Relaxed structures: Fm-3m CaF2(110) on I4mm BaSrTi2O6(100) [perovskite (110)]

2 cells of CaF2(110) on 1 of BaSrTi2O6(100), with [001] along [010]; the film is strained by +3.3% and +2.8% in the plane and −2.8% along its normal. The learned potential PET-MAD placed the film on the substrate, for up to three pairs of terminations. DFT then relaxed up to 6 Å on each side of the interface, with the rest of the substrate held and the rest of the film rigid, and the same atoms of each slab alone.

The strained slab of Fm-3m CaF2(110) alone (20 Ca and 40 F atoms), relaxed in r2SCAN+rVV10:
60
Lattice="5.5771 0 0 0 7.928 0 0 0 30.24" pbc="T T F"
F 1.783 3.921 6.728
F 4.366 3.921 6.728
F 1.783 7.885 6.728
F 4.366 7.885 6.728
Ca 3.075 1.939 6.889
Ca 3.075 5.903 6.889
Ca 0.286 3.921 8.505
Ca 0.286 7.885 8.505
F 1.652 1.939 8.612
F 4.497 1.94 8.612
F 1.652 5.903 8.612
F 4.497 5.904 8.612
F 1.699 3.922 10.447
F 4.45 3.922 10.447
F 1.699 7.886 10.447
F 4.45 7.886 10.447
Ca 3.074 1.94 10.484
Ca 3.074 5.904 10.484
F 1.659 1.941 12.32
F 4.489 1.94 12.321
Ca 0.286 3.923 12.321
F 1.659 5.905 12.32
F 4.489 5.904 12.321
Ca 0.286 7.887 12.321
Ca 3.074 1.941 14.186
F 1.7 3.922 14.186
F 4.448 3.923 14.186
Ca 3.074 5.905 14.186
F 1.7 7.886 14.186
F 4.448 7.887 14.186
F 1.659 1.941 16.051
F 4.489 1.94 16.052
Ca 0.286 3.923 16.052
F 1.659 5.905 16.051
F 4.489 5.904 16.052
Ca 0.286 7.887 16.052
Ca 3.074 1.941 17.917
F 1.7 3.922 17.917
F 4.448 3.923 17.917
Ca 3.074 5.905 17.917
F 1.7 7.886 17.917
F 4.448 7.887 17.917
F 1.665 1.939 19.795
F 4.487 1.939 19.795
Ca 0.286 3.923 19.751
F 1.665 5.903 19.795
F 4.487 5.903 19.795
Ca 0.286 7.887 19.751
F 1.708 3.921 21.622
F 4.436 3.921 21.623
F 1.708 7.885 21.622
F 4.436 7.885 21.623
Ca 3.074 1.938 21.74
Ca 3.074 5.902 21.74
Ca 0.284 3.919 23.342
Ca 0.284 7.883 23.342
F 1.574 1.938 23.526
F 4.573 1.937 23.53
F 1.574 5.902 23.526
F 4.573 5.901 23.53
